Relaxed structures: Cmcm TiSi2(021) on P-3m1 CaI2(0001)

5 cells of TiSi2(021) on 8 of CaI2(0001), with [51-2] along [5-4-10]; the film is strained by +1.6% and +1.5% in the plane and −0.5% along its normal. The learned potential PET-MAD placed the film on the substrate, for up to three pairs of terminations. DFT then relaxed up to 6 Å on each side of the interface, with the rest of the substrate held and the rest of the film rigid, and the same atoms of each slab alone.

The interface (24 Ca, 48 I, 80 Si and 40 Ti atoms), relaxed in r2SCAN+rVV10:
192
Lattice="-2.2363 11.6202 0 -11.1816 -3.8734 0 0 0 46.08" pbc="T T F"
I -8.947 -2.585 6.864
I -11.184 1.289 6.864
I -6.711 1.289 6.864
I -2.238 1.289 6.864
I -8.947 5.162 6.864
I -4.475 5.162 6.864
I -6.711 9.035 6.864
I -2.238 9.035 6.864
Ca -8.949 -0.005 8.63
Ca -4.476 -0.005 8.63
Ca -11.185 3.868 8.63
Ca -6.713 3.868 8.63
Ca -2.24 3.868 8.63
Ca -8.949 7.742 8.63
Ca -4.476 7.742 8.63
Ca -2.24 11.615 8.63
I -11.182 -1.291 10.408
I -6.71 -1.291 10.408
I -8.946 2.583 10.408
I -4.473 2.583 10.408
I -11.182 6.456 10.408
I -6.71 6.456 10.408
I -2.237 6.456 10.408
I -4.473 10.33 10.408
I -8.945 -2.582 13.872
I -11.182 1.291 13.872
I -6.709 1.291 13.872
I -2.236 1.291 13.872
I -8.945 5.165 13.872
I -4.473 5.165 13.872
I -6.709 9.038 13.872
I -2.236 9.038 13.872
Ca -8.945 0 15.651
Ca -4.473 0 15.651
Ca 0 0 15.651
Ca -11.182 3.873 15.651
Ca -6.709 3.873 15.651
Ca -2.236 3.873 15.651
Ca -8.945 7.747 15.651
Ca -4.473 7.747 15.651
I -11.182 -1.291 17.43
I -6.709 -1.291 17.43
I -8.945 2.582 17.43
I -4.473 2.582 17.43
I -11.182 6.456 17.43
I -6.709 6.456 17.43
I -2.236 6.456 17.43
I -4.473 10.329 17.43
I -8.906 -2.614 20.811
I -11.145 1.268 20.815
I -6.664 1.27 20.811
I -2.203 1.256 20.824
I -4.432 5.147 20.808
I -8.9 5.15 20.823
I -6.666 9.012 20.833
I -2.202 9.01 20.808
Ca -8.898 -0.03 22.561
Ca -4.441 -0.027 22.6
Ca -2.204 3.845 22.578
Ca -11.143 3.857 22.576
Ca -6.653 3.852 22.573
Ca -13.372 7.707 22.574
Ca -8.907 7.731 22.6
Ca -4.418 7.715 22.586
I -11.132 -1.328 24.332
I -8.89 2.555 24.331
I -2.173 6.418 24.345
I -6.684 -1.307 24.354
I -4.432 2.554 24.351
I -11.136 6.43 24.351
I -6.649 6.427 24.359
I -4.419 10.29 24.361
Si -2.592 0.509 27.615
Si -10.201 2.829 27.618
Si -0.806 3.607 27.618
Si -8.411 5.924 27.615
Si -6.618 9.025 27.613
Si -8.929 -2.042 27.905
Si -7.134 1.067 27.904
Si -5.349 4.174 27.925
Si -12.964 6.48 27.927
Si -3.57 7.266 27.94
Ti -4.918 -0.215 28.657
Ti -3.13 2.888 28.657
Ti -10.74 5.2 28.656
Ti -1.345 5.982 28.656
Ti -8.947 8.3 28.657
Ti -9.704 0.478 28.895
Ti -0.31 1.251 28.9
Ti -7.913 3.577 28.899
Ti -6.122 6.673 28.906
Ti -4.333 9.772 28.907
Si -7.419 -0.841 29.41
Si -5.629 2.257 29.416
Si -3.837 5.354 29.432
Si -11.443 7.68 29.417
Si -2.047 8.453 29.432
Si -2.775 0.613 29.912
Si -10.384 2.934 29.916
Si -0.989 3.712 29.916
Si -8.593 6.03 29.912
Si -6.8 9.13 29.909
Si -10.227 -1.284 30.704
Si -8.439 1.812 30.704
Si -6.649 4.909 30.706
Si -4.858 8.009 30.707
Si -3.068 11.111 30.706
Si -5.758 0.265 31.092
Si -3.97 3.363 31.097
Si -11.571 5.691 31.097
Si -2.179 6.464 31.1
Si -9.782 8.789 31.092
Ti -3.488 -1.045 31.758
Ti -11.091 1.278 31.762
Ti -1.698 2.054 31.761
Ti -9.302 4.377 31.761
Ti -7.513 7.476 31.758
Ti -8.193 -0.394 32.038
Ti -6.404 2.704 32.039
Ti -4.614 5.803 32.042
Ti -12.217 8.128 32.04
Ti -2.825 8.902 32.042
Si -5.939 -1.695 32.638
Si -4.151 1.403 32.64
Si -11.752 3.728 32.642
Si -2.361 4.501 32.642
Si -9.963 6.828 32.64
Si -10.788 -0.964 33.043
Si -1.395 -0.19 33.043
Si -8.999 2.134 33.043
Si -7.21 5.233 33.043
Si -5.421 8.332 33.043
Si -8.836 -2.087 33.872
Si -7.047 1.012 33.872
Si -5.258 4.11 33.872
Si -12.861 6.435 33.872
Si -3.469 7.209 33.872
Si -4.295 -0.576 34.24
Si -11.898 1.748 34.24
Si -2.506 2.523 34.24
Si -10.109 4.847 34.24
Si -8.32 7.946 34.24
Ti -9.665 0.454 34.857
Ti -0.273 1.229 34.857
Ti -7.876 3.553 34.857
Ti -6.087 6.652 34.857
Ti -4.298 9.751 34.857
Ti -6.754 -1.226 35.119
Ti -4.965 1.873 35.119
Ti -12.568 4.197 35.119
Ti -3.176 4.972 35.119
Ti -10.779 7.296 35.119
Si -2.715 0.578 35.778
Si -10.319 2.902 35.778
Si -0.926 3.677 35.778
Si -8.53 6.001 35.778
Si -6.741 9.1 35.778
Si -9.412 -1.757 36.189
Si -7.623 1.342 36.189
Si -5.834 4.44 36.189
Si -4.045 7.539 36.189
Si -2.256 10.638 36.189
Si -5.667 0.214 36.969
Si -3.877 3.312 36.969
Si -11.481 5.636 36.969
Si -2.088 6.411 36.969
Si -9.692 8.735 36.969
Si -10.454 0.915 37.407
Si -1.062 1.689 37.407
Si -8.665 4.013 37.407
Si -6.876 7.112 37.407
Si -5.087 10.211 37.407
Ti -8.182 -0.401 38.01
Ti -6.393 2.698 38.01
Ti -4.603 5.797 38.01
Ti -12.207 8.121 38.01
Ti -2.814 8.896 38.01
Ti -3.545 1.056 38.222
Ti -11.149 3.381 38.222
Ti -1.756 4.155 38.222
Ti -9.36 6.479 38.222
Ti -7.571 9.578 38.222
Si -10.726 -0.994 38.893
Si -1.333 -0.22 38.893
Si -8.937 2.104 38.893
Si -7.148 5.203 38.893
Si -5.359 8.302 38.893
Si -5.835 0.315 39.27
Si -4.045 3.414 39.27
Si -11.649 5.738 39.27
Si -2.256 6.513 39.27
Si -9.86 8.837 39.27

The strained slab of Cmcm TiSi2(021) alone (80 Si and 40 Ti atoms), relaxed in r2SCAN+rVV10:
120
Lattice="-2.2363 11.6202 0 -11.1816 -3.8734 0 0 0 25.6" pbc="T T F"
Si -2.589 0.5 6.957
Si -10.192 2.824 6.957
Si -0.8 3.599 6.957
Si -8.403 5.923 6.957
Si -6.614 9.021 6.957
Si -8.922 -2.041 7.266
Si -7.133 1.058 7.266
Si -5.344 4.157 7.266
Si -12.948 6.481 7.266
Si -3.555 7.255 7.266
Ti -4.922 -0.219 8.005
Ti -3.133 2.88 8.005
Ti -10.737 5.204 8.005
Ti -1.344 5.979 8.005
Ti -8.948 8.303 8.005
Ti -9.701 0.474 8.246
Ti -0.308 1.249 8.246
Ti -7.912 3.573 8.246
Ti -6.123 6.672 8.246
Ti -4.334 9.771 8.246
Si -7.416 -0.844 8.772
Si -5.627 2.254 8.772
Si -3.838 5.353 8.772
Si -11.442 7.677 8.772
Si -2.049 8.452 8.772
Si -2.777 0.608 9.252
Si -10.38 2.932 9.252
Si -0.987 3.707 9.252
Si -8.591 6.031 9.252
Si -6.802 9.13 9.252
Si -10.23 -1.286 10.053
Si -8.441 1.813 10.053
Si -6.652 4.912 10.053
Si -4.863 8.011 10.053
Si -3.074 11.109 10.053
Si -5.762 0.267 10.443
Si -3.973 3.366 10.443
Si -11.577 5.69 10.443
Si -2.184 6.465 10.443
Si -9.788 8.789 10.443
Ti -3.493 -1.044 11.105
Ti -11.097 1.28 11.105
Ti -1.704 2.055 11.105
Ti -9.308 4.379 11.105
Ti -7.519 7.477 11.105
Ti -8.197 -0.393 11.387
Ti -6.408 2.706 11.387
Ti -4.619 5.804 11.387
Ti -12.223 8.128 11.387
Ti -2.83 8.903 11.387
Si -5.944 -1.693 11.987
Si -4.155 1.405 11.987
Si -11.759 3.729 11.987
Si -2.366 4.504 11.987
Si -9.97 6.828 11.987
Si -10.796 -0.962 12.39
Si -1.403 -0.187 12.39
Si -9.007 2.137 12.39
Si -7.218 5.236 12.39
Si -5.429 8.335 12.39
Si -8.844 -2.084 13.219
Si -7.055 1.014 13.219
Si -5.266 4.113 13.219
Si -12.869 6.437 13.219
Si -3.477 7.212 13.219
Si -4.303 -0.573 13.587
Si -11.906 1.751 13.587
Si -2.514 2.526 13.587
Si -10.117 4.85 13.587
Si -8.328 7.949 13.587
Ti -9.673 0.457 14.204
Ti -0.281 1.232 14.204
Ti -7.884 3.556 14.204
Ti -6.095 6.655 14.204
Ti -4.306 9.753 14.204
Ti -6.762 -1.223 14.466
Ti -4.973 1.876 14.466
Ti -12.577 4.2 14.466
Ti -3.184 4.974 14.466
Ti -10.787 7.298 14.466
Si -2.723 0.581 15.124
Si -10.327 2.905 15.124
Si -0.934 3.68 15.124
Si -8.538 6.004 15.124
Si -6.749 9.103 15.124
Si -9.42 -1.754 15.536
Si -7.631 1.344 15.536
Si -5.842 4.443 15.536
Si -4.053 7.542 15.536
Si -2.264 10.64 15.536
Si -5.675 0.216 16.315
Si -3.886 3.315 16.315
Si -11.489 5.639 16.315
Si -2.096 6.414 16.315
Si -9.7 8.738 16.315
Si -10.462 0.917 16.754
Si -1.07 1.692 16.754
Si -8.673 4.016 16.754
Si -6.884 7.115 16.754
Si -5.095 10.214 16.754
Ti -8.19 -0.398 17.356
Ti -6.401 2.701 17.356
Ti -4.612 5.8 17.356
Ti -12.215 8.123 17.356
Ti -2.822 8.898 17.356
Ti -3.553 1.059 17.569
Ti -11.157 3.383 17.569
Ti -1.764 4.158 17.569
Ti -9.368 6.482 17.569
Ti -7.579 9.581 17.569
Si -10.734 -0.992 18.239
Si -1.341 -0.217 18.239
Si -8.945 2.107 18.239
Si -7.156 5.206 18.239
Si -5.367 8.305 18.239
Si -5.843 0.318 18.617
Si -4.054 3.416 18.617
Si -11.657 5.741 18.617
Si -2.265 6.515 18.617
Si -9.868 8.839 18.617
